Relaxed structures: P6222 TaGe2(10-10) on Im-3m W(110)

2 cells of TaGe2(10-10) on 9 of W(110), with [1-21-3] along [1-15]; the film is strained by −0.4% and −4.2% in the plane and +1.2% along its normal. The learned potential PET-MAD placed the film on the substrate, for up to three pairs of terminations. DFT then relaxed up to 6 Å on each side of the interface, with the rest of the substrate held and the rest of the film rigid, and the same atoms of each slab alone.

The interface (36 Ge, 18 Ta and 54 W atoms), relaxed in r2SCAN+rVV10:
108
Lattice="-2.7356 -7.7376 0 8.2069 0 0 0 0 38.4" pbc="T T F"
W -1.823 -6.445 6.534
W 0.913 -6.445 6.534
W 3.648 -6.445 6.534
W 0.001 -3.866 6.534
W 2.737 -3.866 6.534
W 5.472 -3.866 6.534
W 1.825 -1.287 6.534
W 4.56 -1.287 6.534
W 7.296 -1.287 6.534
W -2.734 -7.736 8.685
W 0.001 -7.736 8.685
W 2.737 -7.736 8.685
W -0.911 -5.157 8.685
W 1.825 -5.157 8.685
W 4.561 -5.157 8.685
W 0.913 -2.578 8.685
W 3.649 -2.578 8.685
W 6.384 -2.578 8.685
W -1.824 -6.448 10.913
W 0.912 -6.448 10.913
W 3.647 -6.448 10.913
W 0 -3.869 10.913
W 2.736 -3.869 10.913
W 5.471 -3.869 10.913
W 1.824 -1.29 10.913
W 4.559 -1.29 10.913
W 7.295 -1.29 10.913
W 2.733 -7.736 13.149
W 5.469 -7.734 13.149
W -0.909 -5.16 13.142
W 4.551 -5.154 13.149
W 0.916 -2.575 13.146
W 6.379 -2.576 13.15
W 0 -7.736 13.155
W 1.824 -5.159 13.151
W 3.64 -2.575 13.158
W 5.459 -3.874 15.345
W 3.646 -6.454 15.385
W -1.826 -6.445 15.362
W 0.931 -6.442 15.401
W 0.005 -3.86 15.351
W 2.723 -3.857 15.425
W 1.817 -1.279 15.384
W 4.549 -1.291 15.388
W 7.291 -1.286 15.379
W -0.886 -5.144 17.525
W 6.357 -2.654 17.546
W 0.03 -7.726 17.595
W 5.482 -7.694 17.616
W 4.549 -5.12 17.594
W 0.869 -2.608 17.605
W 3.662 -2.556 17.602
W 5.492 -0.002 17.621
W 1.851 -5.141 17.717
Ge 1.902 -1.658 19.641
Ge 7.135 -1.291 19.602
Ge -1.307 -6.513 19.658
Ta 3.934 -6.42 19.874
Ta -0.263 -3.917 19.881
Ge 4.917 -3.749 19.872
Ge 4.28 -0.192 19.898
Ge 2.268 -4.361 20.58
Ta 0.885 -6.282 21.843
Ta 6.31 -2.504 21.85
Ta 3.281 -1.933 21.791
Ta 6.025 -5.55 21.86
Ge 0.682 -2.15 22.412
Ge 3.481 -6.058 22.504
Ge -0.932 -7.667 23.028
Ge 5.052 -0.498 23.129
Ge -0.389 -4.318 23.161
Ge 4.546 -3.818 23.226
Ta 2.067 -4.093 23.958
Ta 7.555 -0.224 23.975
Ge 0.901 -6.387 24.606
Ge 5.964 -5.681 24.632
Ge 6.392 -2.488 24.645
Ge 3.204 -1.78 24.604
Ge 3.434 -6.022 25.325
Ge 0.698 -2.153 25.325
Ta -0.882 -7.625 26.088
Ta -0.46 -4.422 26.084
Ta 4.59 -3.756 26.088
Ta 5.012 -0.553 26.084
Ge 2.063 -4.091 26.887
Ge 7.535 -0.222 26.887
Ge 0.907 -6.343 27.562
Ge 5.961 -5.705 27.56
Ge 6.378 -2.474 27.562
Ge 3.225 -1.836 27.56
Ta 3.434 -6.022 28.21
Ta 0.698 -2.153 28.21
Ge -0.959 -7.615 28.997
Ge -0.378 -4.434 29.001
Ge 4.512 -3.746 28.997
Ge 5.093 -0.565 29.001
Ge 2.068 -4.094 29.861
Ge 7.539 -0.225 29.861
Ta 0.964 -6.411 30.355
Ta 5.9 -5.638 30.355
Ta 6.435 -2.543 30.355
Ta 3.164 -1.77 30.355
Ge 3.436 -6.032 31.187
Ge 0.701 -2.163 31.187
Ge -1.129 -7.498 31.893
Ge -0.226 -4.56 31.892
Ge 4.342 -3.629 31.893
Ge 5.246 -0.691 31.892

The strained slab of P6222 TaGe2(10-10) alone (36 Ge and 18 Ta atoms), relaxed in r2SCAN+rVV10:
54
Lattice="-2.7356 -7.7376 0 8.2069 0 0 0 0 25.6" pbc="T T F"
Ta 3.367 -5.96 6.816
Ta 0.632 -2.091 6.816
Ge -0.712 -7.678 6.919
Ge -0.761 -4.239 6.917
Ge 4.76 -3.81 6.919
Ge 4.71 -0.37 6.917
Ge 2.001 -4.025 7.844
Ge 7.472 -0.156 7.844
Ta 0.834 -6.258 8.651
Ta 5.904 -5.661 8.651
Ta 6.305 -2.389 8.651
Ta 3.168 -1.792 8.651
Ge 3.369 -5.959 9.459
Ge 0.633 -2.091 9.459
Ge -0.948 -7.605 10.043
Ge -0.521 -4.313 10.042
Ge 4.524 -3.736 10.043
Ge 4.95 -0.444 10.042
Ta 2.001 -4.025 10.81
Ta 7.472 -0.156 10.811
Ge 0.846 -6.297 11.505
Ge 5.893 -5.623 11.505
Ge 6.318 -2.428 11.505
Ge 3.157 -1.754 11.506
Ge 3.371 -5.958 12.204
Ge 0.635 -2.089 12.204
Ta -0.945 -7.561 12.967
Ta -0.523 -4.358 12.963
Ta 4.526 -3.692 12.967
Ta 4.948 -0.489 12.963
Ge 2 -4.027 13.766
Ge 7.471 -0.158 13.766
Ge 0.844 -6.279 14.441
Ge 5.898 -5.641 14.439
Ge 6.315 -2.41 14.441
Ge 3.162 -1.772 14.439
Ta 3.371 -5.958 15.089
Ta 0.635 -2.089 15.089
Ge -1.022 -7.551 15.876
Ge -0.442 -4.37 15.88
Ge 4.449 -3.682 15.876
Ge 5.03 -0.501 15.88
Ge 2.005 -4.03 16.74
Ge 7.476 -0.161 16.74
Ta 0.901 -6.347 17.234
Ta 5.837 -5.574 17.234
Ta 6.372 -2.479 17.234
Ta 3.101 -1.706 17.234
Ge 3.373 -5.968 18.065
Ge 0.637 -2.099 18.065
Ge -1.192 -7.434 18.771
Ge -0.289 -4.496 18.771
Ge 4.279 -3.565 18.771
Ge 5.182 -0.627 18.771

The interface (36 Ge, 18 Ta and 54 W atoms), relaxed in r2SCAN+rVV10:
108
Lattice="-2.7356 -7.7376 0 8.2069 0 0 0 0 38.4" pbc="T T F"
W -1.823 -6.445 6.735
W 0.913 -6.445 6.735
W 3.648 -6.445 6.735
W 0.001 -3.866 6.735
W 2.737 -3.866 6.735
W 5.472 -3.866 6.735
W 1.825 -1.287 6.735
W 4.56 -1.287 6.735
W 7.296 -1.287 6.735
W -2.734 -7.736 8.886
W 0.001 -7.736 8.886
W 2.737 -7.736 8.886
W -0.911 -5.157 8.886
W 1.825 -5.157 8.886
W 4.561 -5.157 8.886
W 0.913 -2.578 8.886
W 3.649 -2.578 8.886
W 6.384 -2.578 8.886
W -1.824 -6.448 11.114
W 0.912 -6.448 11.114
W 3.647 -6.448 11.114
W 0 -3.869 11.114
W 2.736 -3.869 11.114
W 5.471 -3.869 11.114
W 1.824 -1.29 11.114
W 4.559 -1.29 11.114
W 7.295 -1.29 11.114
W 1.823 -5.151 13.348
W 4.556 -5.152 13.344
W 0.003 -0.006 13.344
W 2.735 -0.007 13.348
W -0.911 -5.151 13.35
W 0.911 -2.582 13.36
W 3.647 -2.577 13.36
W 6.383 -2.579 13.354
W 5.47 -0.007 13.35
W 3.648 -6.457 15.54
W -1.825 -6.438 15.54
W 0.911 -6.448 15.556
W 0.007 -3.857 15.614
W 2.74 -3.854 15.598
W 5.476 -3.859 15.605
W 1.818 -1.303 15.598
W 4.552 -1.3 15.613
W 7.289 -1.298 15.605
W -0.074 -7.729 17.718
W 5.453 -7.725 17.72
W 1.896 -5.166 17.719
W 4.576 -5.17 17.72
W 2.729 -7.673 17.768
W -0.907 -5.222 17.768
W 0.891 -2.601 17.93
W 3.667 -2.557 17.93
W 6.382 -2.579 17.903
Ge 0.759 -4.586 19.828
Ge 3.796 -0.571 19.828
Ge 6.01 -4.439 19.866
Ge 6.753 -0.717 19.866
Ge 3.466 -4.437 20.036
Ge 1.09 -0.72 20.036
Ta 2.468 -6.707 21.265
Ta -0.648 -6.186 21.264
Ta -0.298 -2.77 21.254
Ta 4.852 -2.386 21.254
Ge 5.013 -6.447 21.913
Ge 2.277 -2.578 21.976
Ge 1.133 -4.789 22.68
Ge 6.178 -4.27 22.689
Ge 6.584 -0.887 22.689
Ge 3.422 -0.367 22.681
Ta 3.655 -4.516 23.448
Ta 0.899 -0.641 23.448
Ge 2.493 -6.775 24.12
Ge -0.674 -6.12 24.12
Ge -0.244 -2.906 24.111
Ge 4.798 -2.251 24.112
Ge 5.013 -6.446 24.768
Ge 2.277 -2.578 24.788
Ta 1.121 -4.845 25.576
Ta 6.17 -4.179 25.58
Ta 6.592 -0.977 25.576
Ta 3.435 -0.31 25.58
Ge 3.644 -4.514 26.343
Ge 0.908 -0.645 26.343
Ge 2.48 -6.764 27.044
Ge -0.66 -6.13 27.042
Ge -0.255 -2.896 27.044
Ge 4.811 -2.261 27.042
Ta 5.013 -6.446 27.726
Ta 2.277 -2.577 27.726
Ge 1.163 -4.832 28.49
Ge 6.129 -4.195 28.493
Ge 6.634 -0.963 28.49
Ge 3.393 -0.327 28.493
Ge 3.646 -4.513 29.074
Ge 0.91 -0.645 29.074
Ta 2.483 -6.786 29.867
Ta -0.663 -6.109 29.868
Ta -0.253 -2.917 29.867
Ta 4.808 -2.24 29.868
Ge 5.012 -6.448 30.744
Ge 2.276 -2.579 30.744
Ge 1.116 -5.064 31.557
Ge 6.178 -3.975 31.569
Ge 6.587 -1.195 31.557
Ge 3.442 -0.106 31.569
Ta 3.644 -4.511 31.721
Ta 0.909 -0.642 31.721

The strained slab of P6222 TaGe2(10-10) alone (36 Ge and 18 Ta atoms), relaxed in r2SCAN+rVV10:
54
Lattice="-2.7356 -7.7376 0 8.2069 0 0 0 0 25.6" pbc="T T F"
Ge 1.019 -4.61 6.799
Ge 6.258 -4.41 6.8
Ge 6.49 -0.741 6.799
Ge 3.522 -0.541 6.801
Ge 3.639 -4.51 7.479
Ge 0.903 -0.641 7.479
Ta 2.404 -6.692 8.359
Ta -0.599 -6.196 8.359
Ta -0.332 -2.823 8.359
Ta 4.873 -2.328 8.359
Ge 5.006 -6.445 8.886
Ge 2.271 -2.576 8.885
Ge 1.134 -4.749 9.7
Ge 6.144 -4.271 9.7
Ge 6.605 -0.881 9.7
Ge 3.408 -0.402 9.7
Ta 3.638 -4.511 10.495
Ta 0.903 -0.642 10.495
Ge 2.486 -6.775 11.158
Ge -0.679 -6.116 11.158
Ge -0.25 -2.906 11.158
Ge 4.793 -2.248 11.158
Ge 5.006 -6.444 11.828
Ge 2.271 -2.576 11.828
Ta 1.115 -4.844 12.632
Ta 6.164 -4.178 12.636
Ta 6.586 -0.975 12.632
Ta 3.428 -0.309 12.636
Ge 3.638 -4.512 13.399
Ge 0.902 -0.644 13.399
Ge 2.474 -6.763 14.1
Ge -0.667 -6.129 14.098
Ge -0.261 -2.894 14.1
Ge 4.805 -2.26 14.098
Ta 5.007 -6.444 14.782
Ta 2.271 -2.575 14.782
Ge 1.156 -4.831 15.546
Ge 6.123 -4.194 15.549
Ge 6.628 -0.962 15.546
Ge 3.387 -0.325 15.549
Ge 3.639 -4.512 16.131
Ge 0.904 -0.643 16.131
Ta 2.476 -6.785 16.924
Ta -0.669 -6.107 16.925
Ta -0.259 -2.916 16.924
Ta 4.802 -2.239 16.925
Ge 5.005 -6.446 17.8
Ge 2.27 -2.578 17.8
Ge 1.109 -5.063 18.614
Ge 6.172 -3.974 18.626
Ge 6.581 -1.194 18.614
Ge 3.436 -0.105 18.626
Ta 3.638 -4.51 18.778
Ta 0.902 -0.641 18.778
